Relaxed surfaces of TeSiF8Cs6 (Fm-3m)

Miller indices refer to the conventional cell with roughly a = 11.8 Å. A slab's termination, or an adsorbate's site, needn't be the most stable one. Unless it was free, the lattice is the bulk crystal's, which may come from another functional.

A (110) slab (18 Cs, 24 F, 3 Si and 3 Te atoms), relaxed in r2SCAN+rVV10 with the first 20 atoms held:
48
Lattice="8.2311 0 0 0 11.6405 0 0 0 28.7266" pbc="T T F"
Cs 2.058 2.91 12.306
Cs 6.173 2.91 12.306
Cs 2.058 8.73 12.306
Cs 6.173 8.73 12.306
F 2.915 0 13.162
F 5.316 0 13.162
Cs 0 0 14.363
Si 4.116 0 14.363
F 4.116 1.698 14.363
F 0 2.91 14.363
Cs 0 5.82 14.363
Te 4.116 5.82 14.363
F 0 8.73 14.363
F 4.116 9.942 14.363
F 2.915 0 15.564
F 5.316 0 15.564
Cs 2.058 2.91 16.421
Cs 6.173 2.91 16.421
Cs 2.058 8.73 16.421
Cs 6.173 8.73 16.421
Cs 6.798 2.768 8.39
Cs 1.433 8.872 8.39
F 7.032 5.708 9.12
F 1.199 5.932 9.12
F 4.49 2.894 10.028
F 3.741 8.746 10.028
Cs 4.116 0 10.293
F 0.131 4.128 10.342
Si 0 5.82 10.308
Cs 4.116 5.82 10.316
F 8.1 7.512 10.342
Te 0 0 10.374
F 7.03 5.741 11.518
F 1.201 5.899 11.518
F 1.201 5.741 17.209
F 7.03 5.899 17.209
Te 0 0 18.352
Cs 4.116 0 18.434
F 8.1 4.128 18.385
Si 0 5.82 18.418
Cs 4.116 5.82 18.411
F 0.131 7.512 18.385
F 3.741 2.894 18.698
F 4.49 8.746 18.698
F 1.199 5.708 19.606
F 7.032 5.932 19.606
Cs 1.433 2.768 20.337
Cs 6.798 8.872 20.337

A (111) slab (24 Cs, 32 F, 4 Si and 4 Te atoms), relaxed in r2SCAN+rVV10 with the first 24 atoms held:
64
Lattice="8.2311 0 0 0 14.2567 0 0 0 29.8213" pbc="T T F"
Te 0 0 13.23
Cs 4.116 0 13.23
Cs 2.058 3.564 13.23
Cs 6.173 3.564 13.23
Cs 0 7.128 13.23
Te 4.116 7.128 13.23
Cs 2.058 10.692 13.23
Cs 6.173 10.692 13.23
F 0 4.752 14.911
F 4.116 11.881 14.911
F 2.915 1.683 15.61
F 5.316 1.683 15.61
F 4.116 3.763 15.61
F 1.201 8.811 15.61
F 7.03 8.811 15.61
F 0 10.891 15.61
Cs 0 2.376 16.591
Si 4.116 2.376 16.591
Cs 2.058 5.94 16.591
Cs 6.173 5.94 16.591
Si 0 9.504 16.591
Cs 4.116 9.504 16.591
Cs 2.058 13.069 16.591
Cs 6.173 13.069 16.591
F 4.116 7.159 8.474
F 1.212 3.921 9.048
F 7.019 3.921 9.048
F 0 6.038 8.991
F 2.889 11.344 8.977
F 5.342 11.344 8.977
F 4.116 13.442 9.063
Cs 4.116 4.836 9.771
Cs 2.086 8.276 9.775
Cs 6.145 8.276 9.775
Si 4.116 11.981 9.931
Cs 1.992 1.177 9.987
Cs 6.239 1.177 9.987
Si 0 4.673 9.954
Cs 0 11.927 9.991
F 4.116 10.575 10.895
F 0 3.293 11.006
F 1.199 5.373 10.958
F 7.032 5.373 10.958
F 2.912 12.651 10.972
F 5.319 12.651 10.972
F 4.116 2.285 11.419
F 0 9.611 11.477
F 4.116 0.997 17.58
F 2.92 3.067 17.584
F 5.311 3.067 17.584
F 0 8.117 17.574
F 1.2 10.198 17.573
F 7.031 10.198 17.573
F 0 0.078 18.415
F 4.116 7.02 18.376
Te 4.116 12.047 19.73
Te 0 4.551 19.801
Cs 2.098 1.167 19.901
Cs 6.133 1.167 19.901
Cs 4.116 4.723 19.897
Cs 2.048 8.384 20.047
Cs 6.183 8.384 20.047
Cs 0 11.837 20.094
F 0 9.482 21.321

A (210) slab (24 Cs, 32 F, 4 Si and 4 Te atoms), relaxed in r2SCAN+rVV10 with the first 23 atoms held:
64
Lattice="11.6405 0 0 -5.8203 13.0145 0 0 0 26.4672" pbc="T T F"
F 5.82 6.29 11.552
Cs 2.91 1.301 12.312
Cs 8.73 1.301 12.312
Te 0 7.809 12.312
F 4.122 7.809 12.312
Si 5.82 7.809 12.312
F 7.519 7.809 12.312
F 5.82 9.328 13.071
F 5.82 0.76 13.396
Cs 0 3.904 13.613
F 2.91 3.904 13.613
Cs 5.82 3.904 13.613
F 8.73 3.904 13.613
Cs -2.91 10.412 13.613
Cs 2.91 10.412 13.613
F 5.82 7.049 13.831
F 0 11.495 14.155
Te 0 0 14.915
F 4.122 0 14.915
Si 5.82 0 14.915
F 7.519 0 14.915
Cs -2.91 6.507 14.915
Cs 2.91 6.507 14.915
Cs 3.057 0.522 8.348
Cs 8.583 0.522 8.348
F 0 3.277 8.258
Cs 5.82 6.052 8.426
Cs 0 6.401 8.388
F 2.968 6.628 8.518
F 8.672 6.628 8.518
F 0 9.867 8.781
F 0 1 9.058
Te 5.82 2.462 9.816
Si 0 2.563 9.764
F 1.696 2.553 9.807
F 9.945 2.553 9.807
Cs -2.563 9.072 9.759
Cs 2.563 9.072 9.759
F 0 4.091 10.519
F -2.971 11.858 10.717
F 2.971 11.858 10.717
F 5.82 8.578 10.787
Cs 2.924 5.136 10.916
Cs 8.716 5.136 10.916
Cs 0 11.676 10.988
Cs 5.82 11.746 11.189
F 0 1.823 11.312
F 5.82 1.487 15.692
F 0 5.964 15.994
Cs 0 9.044 16.139
F -2.907 9.359 16.194
F 2.907 9.359 16.194
Cs 3.09 2.797 16.41
Cs 8.55 2.797 16.41
Cs 5.82 8.762 16.367
F 0 12.208 16.433
F 0 3.765 16.677
Te 5.82 5.193 17.086
Cs -3.052 11.887 17.26
Cs 3.052 11.887 17.26
Si 0 5.25 17.48
F -1.422 4.882 18.131
F 1.422 4.882 18.131
F 0 6.748 18.169

A (110) slab (30 Cs, 40 F, 5 Si and 5 Te atoms), relaxed in r2SCAN+rVV10 with the first 24 atoms held:
80
Lattice="8.2311 0 0 0 11.6405 0 0 0 36.9577" pbc="T T F"
F 2.915 0 15.564
F 5.316 0 15.564
Cs 2.058 2.91 16.421
Cs 6.173 2.91 16.421
Cs 2.058 8.73 16.421
Cs 6.173 8.73 16.421
F 1.201 5.82 17.278
F 7.03 5.82 17.278
Te 0 0 18.479
Cs 4.116 0 18.479
F 4.116 2.91 18.479
F 0 4.122 18.479
Si 0 5.82 18.479
Cs 4.116 5.82 18.479
F 0 7.519 18.479
F 4.116 8.73 18.479
F 1.201 5.82 19.68
F 7.03 5.82 19.68
Cs 2.058 2.91 20.537
Cs 6.173 2.91 20.537
Cs 2.058 8.73 20.537
Cs 6.173 8.73 20.537
F 2.915 0 21.394
F 5.316 0 21.394
Cs 6.77 2.776 8.419
Cs 1.461 8.865 8.419
F 7.029 5.726 9.136
F 1.202 5.914 9.136
F 4.489 2.895 10.099
F 3.742 8.746 10.099
Cs 4.116 0 10.301
Si 0 5.82 10.324
Cs 4.116 5.82 10.336
Te 0 0 10.364
F 0.106 4.128 10.358
F 8.126 7.513 10.358
F 7.03 5.757 11.534
F 1.201 5.883 11.534
Cs 2.126 2.898 12.164
Cs 6.105 8.743 12.164
Cs 6.181 2.935 12.408
Cs 2.05 8.706 12.408
F 2.917 0 13.161
F 5.314 0 13.161
F 0.079 2.907 14.338
F 8.152 8.734 14.338
Cs 0 0 14.376
Si 4.116 0 14.366
F 4.114 1.698 14.365
Cs 0 5.82 14.38
Te 4.116 5.82 14.373
F 4.117 9.943 14.365
Cs 0 0 22.582
Si 4.116 0 22.592
F 4.117 1.698 22.592
F 8.152 2.907 22.62
Cs 0 5.82 22.578
Te 4.116 5.82 22.584
F 0.079 8.734 22.62
F 4.114 9.943 22.592
F 2.917 0 23.797
F 5.314 0 23.797
Cs 2.05 2.935 24.549
Cs 6.181 8.706 24.549
Cs 6.105 2.898 24.793
Cs 2.126 8.743 24.793
F 1.201 5.757 25.424
F 7.03 5.883 25.424
Te 0 0 26.594
F 8.126 4.128 26.6
Si 0 5.82 26.634
Cs 4.116 5.82 26.622
F 0.106 7.513 26.6
Cs 4.116 0 26.657
F 3.742 2.895 26.858
F 4.489 8.746 26.858
F 1.202 5.726 27.822
F 7.029 5.914 27.822
Cs 1.461 2.776 28.539
Cs 6.77 8.865 28.539
